Relaxed structures from a DFT study of one Cu atom on free-standing pristine monolayer 1H-WS2

They can include metastable forms and reference structures, such as a clean host or a free molecule. Learned potentials proposed many of the starting structures, and made any amorphous part.

A slab (CuS54W27, net moment 1 μB), relaxed in r2SCAN+rVV10:
82
Lattice="14.2655 8.2362 0 -14.2655 8.2362 0 0 0 17" pbc="T T F"
S 1.583 0.914 6.297
S -3.173 3.651 6.292
S 0.001 3.651 6.292
S 3.172 3.659 6.285
S 6.346 3.664 6.285
S -11.104 6.412 6.292
S -7.929 6.407 6.282
S -4.757 6.403 6.282
S -1.586 6.398 6.285
S 1.584 6.403 6.282
S 4.756 6.407 6.282
S 7.932 6.412 6.292
S 11.105 6.412 6.313
S -3.169 9.149 6.285
S -0.003 9.149 6.285
S 12.679 9.139 6.313
S -9.511 9.154 6.285
S -6.339 9.152 6.282
S 3.167 9.152 6.282
S 6.338 9.154 6.285
S 9.51 9.15 6.297
S -4.747 11.9 6.292
S -1.586 11.898 6.297
S 1.575 11.9 6.292
S 4.747 11.901 6.285
S 7.921 11.896 6.285
S -0.012 14.648 6.313
W -7.929 4.578 7.847
W -4.76 4.576 7.849
W 1.588 4.576 7.849
W 4.757 4.578 7.847
W -9.509 7.324 7.849
W -6.341 7.321 7.845
W -3.171 7.317 7.846
W -0.001 7.317 7.846
W 3.169 7.321 7.845
W 6.336 7.324 7.849
W -7.923 10.068 7.847
W -4.755 10.063 7.849
W 1.583 10.062 7.849
W 4.751 10.068 7.847
W 0.006 1.828 7.864
W 3.175 1.834 7.852
W -1.586 4.571 7.853
W 7.928 4.578 7.853
W -12.68 7.328 7.865
W 9.508 7.328 7.865
W 12.679 7.321 7.882
W -1.586 10.059 7.852
W 7.918 10.07 7.852
W 11.087 10.064 7.864
W -3.166 12.807 7.864
W -0.006 12.807 7.864
W 3.165 12.814 7.853
S 1.597 0.923 9.43
S -6.348 3.665 9.413
S -3.177 3.67 9.418
S 0.005 3.67 9.418
S 3.175 3.665 9.413
S 6.34 3.661 9.411
S -11.086 6.406 9.419
S -7.924 6.407 9.41
S -4.758 6.407 9.41
S -1.586 6.404 9.411
S 1.586 6.407 9.41
S 4.752 6.407 9.41
S 7.913 6.406 9.419
S -6.341 9.149 9.41
S -3.172 9.143 9.413
S 0 9.143 9.413
S 3.169 9.149 9.41
S -9.504 9.154 9.413
S 6.332 9.154 9.413
S 9.496 9.159 9.43
S -4.761 11.887 9.418
S -1.586 11.881 9.43
S 1.589 11.887 9.418
S 4.753 11.897 9.411
S -1.586 0.962 9.471
S 11.054 6.382 9.472
S 0.039 14.619 9.472
Cu 12.679 7.321 10.718

A slab (CuS54W27, net moment 1 μB), relaxed in r2SCAN+rVV10:
82
Lattice="14.2655 8.2362 0 -14.2655 8.2362 0 0 0 17" pbc="T T F"
S -1.58 0.912 6.219
S 1.578 0.912 6.219
S -0.001 3.648 6.212
S -6.346 3.664 6.195
S -3.175 3.66 6.197
S 3.173 3.66 6.198
S 6.344 3.663 6.196
S -11.107 6.412 6.212
S -7.933 6.41 6.199
S -4.759 6.407 6.194
S -1.586 6.398 6.199
S 1.584 6.398 6.199
S 4.756 6.407 6.194
S 7.931 6.41 6.199
S 11.105 6.412 6.212
S -3.171 9.149 6.194
S -0.001 9.145 6.195
S 3.169 9.149 6.194
S -9.51 9.154 6.197
S -6.339 9.153 6.194
S 6.337 9.153 6.194
S 9.508 9.154 6.197
S -4.749 11.901 6.199
S -1.584 11.894 6.197
S 1.582 11.894 6.197
S 4.747 11.901 6.199
S -0.001 14.649 6.219
W -3.181 1.836 7.757
W -0.001 1.828 7.79
W 3.179 1.836 7.757
W -7.93 4.578 7.76
W -4.761 4.579 7.759
W -1.59 4.571 7.767
W 1.588 4.571 7.767
W 4.759 4.579 7.759
W 7.928 4.578 7.76
W -12.684 7.323 7.79
W -9.513 7.327 7.767
W -6.342 7.323 7.758
W -3.172 7.319 7.758
W -0.001 7.316 7.76
W 3.17 7.319 7.758
W 6.34 7.323 7.759
W 9.511 7.327 7.767
W 12.682 7.323 7.79
W -7.921 10.069 7.759
W -4.754 10.066 7.758
W -1.587 10.061 7.759
W 1.584 10.061 7.759
W 4.752 10.066 7.758
W 7.919 10.069 7.759
W -3.165 12.811 7.767
W -0.001 12.801 7.757
W 3.163 12.811 7.767
S -6.346 3.663 9.322
S -3.181 3.664 9.327
S -0.001 3.669 9.34
S 3.179 3.664 9.327
S 6.344 3.663 9.322
S -11.089 6.401 9.34
S -7.926 6.408 9.324
S -4.759 6.408 9.323
S -1.588 6.405 9.324
S 1.586 6.405 9.324
S 4.756 6.408 9.323
S 7.924 6.408 9.324
S 11.087 6.402 9.34
S -3.172 9.148 9.322
S -0.001 9.146 9.322
S 3.17 9.148 9.322
S -9.503 9.158 9.327
S -6.338 9.152 9.323
S 6.336 9.152 9.323
S 9.501 9.158 9.328
S -4.755 11.895 9.324
S -1.584 11.886 9.327
S 1.582 11.886 9.327
S 4.752 11.895 9.324
S -1.589 0.917 9.373
S 1.587 0.917 9.373
S -0.001 14.639 9.373
Cu -0.001 0.001 10.806

A slab (CuS54W27, net moment 1 μB), relaxed in r2SCAN+rVV10:
82
Lattice="14.2655 8.2362 0 -14.2655 8.2362 0 0 0 17" pbc="T T F"
S -1.556 0.91 6.314
S -3.15 3.648 6.298
S 0.018 3.637 6.314
S 3.187 3.648 6.298
S -6.323 3.652 6.285
S -7.914 6.399 6.285
S -4.74 6.394 6.285
S -1.569 6.385 6.292
S 1.605 6.385 6.293
S 4.776 6.394 6.285
S 7.95 6.399 6.284
S -12.673 9.146 6.314
S -9.5 9.147 6.292
S -6.324 9.142 6.282
S -3.152 9.137 6.282
S 0.018 9.132 6.285
S 3.188 9.137 6.282
S 6.361 9.142 6.282
S 9.536 9.147 6.292
S -7.907 11.889 6.285
S -4.735 11.887 6.282
S -1.564 11.883 6.285
S 1.601 11.884 6.285
S 4.771 11.887 6.282
S -3.142 14.634 6.292
S 0.018 14.633 6.297
S 3.179 14.634 6.292
W -7.91 4.566 7.846
W -6.325 7.312 7.846
W -3.156 7.311 7.849
W 3.193 7.311 7.849
W 6.361 7.312 7.846
W -7.904 10.058 7.849
W -4.737 10.055 7.844
W -1.567 10.052 7.846
W 1.604 10.052 7.846
W 4.773 10.055 7.845
W 7.941 10.058 7.849
W -6.319 12.802 7.846
W -3.15 12.797 7.849
W 3.187 12.797 7.849
W -3.154 1.826 7.865
W 0.018 1.819 7.883
W -4.743 4.568 7.852
W -1.574 4.562 7.865
W 1.61 4.562 7.865
W 4.779 4.568 7.852
W -9.496 7.312 7.853
W 0.018 7.306 7.853
W 9.532 7.312 7.853
W -11.075 10.062 7.865
W 0.018 12.794 7.852
W -1.562 15.541 7.865
W 1.598 15.541 7.865
S -3.166 3.657 9.431
S 3.202 3.657 9.43
S -7.908 6.395 9.411
S -4.743 6.4 9.413
S -1.573 6.404 9.419
S 1.609 6.404 9.419
S 4.78 6.399 9.413
S 7.945 6.395 9.411
S -9.481 9.141 9.419
S -6.32 9.142 9.41
S -3.154 9.141 9.41
S 0.018 9.139 9.411
S 3.19 9.141 9.41
S 6.356 9.141 9.41
S 9.517 9.14 9.419
S -7.9 11.889 9.413
S -4.737 11.883 9.41
S -1.568 11.878 9.413
S 1.604 11.878 9.413
S 4.773 11.883 9.41
S 7.936 11.889 9.413
S -3.157 14.621 9.418
S 0.018 14.615 9.43
S 3.194 14.621 9.419
S 0.018 3.696 9.473
S -12.622 9.117 9.472
S 12.658 9.117 9.472
Cu 0.018 1.818 10.718
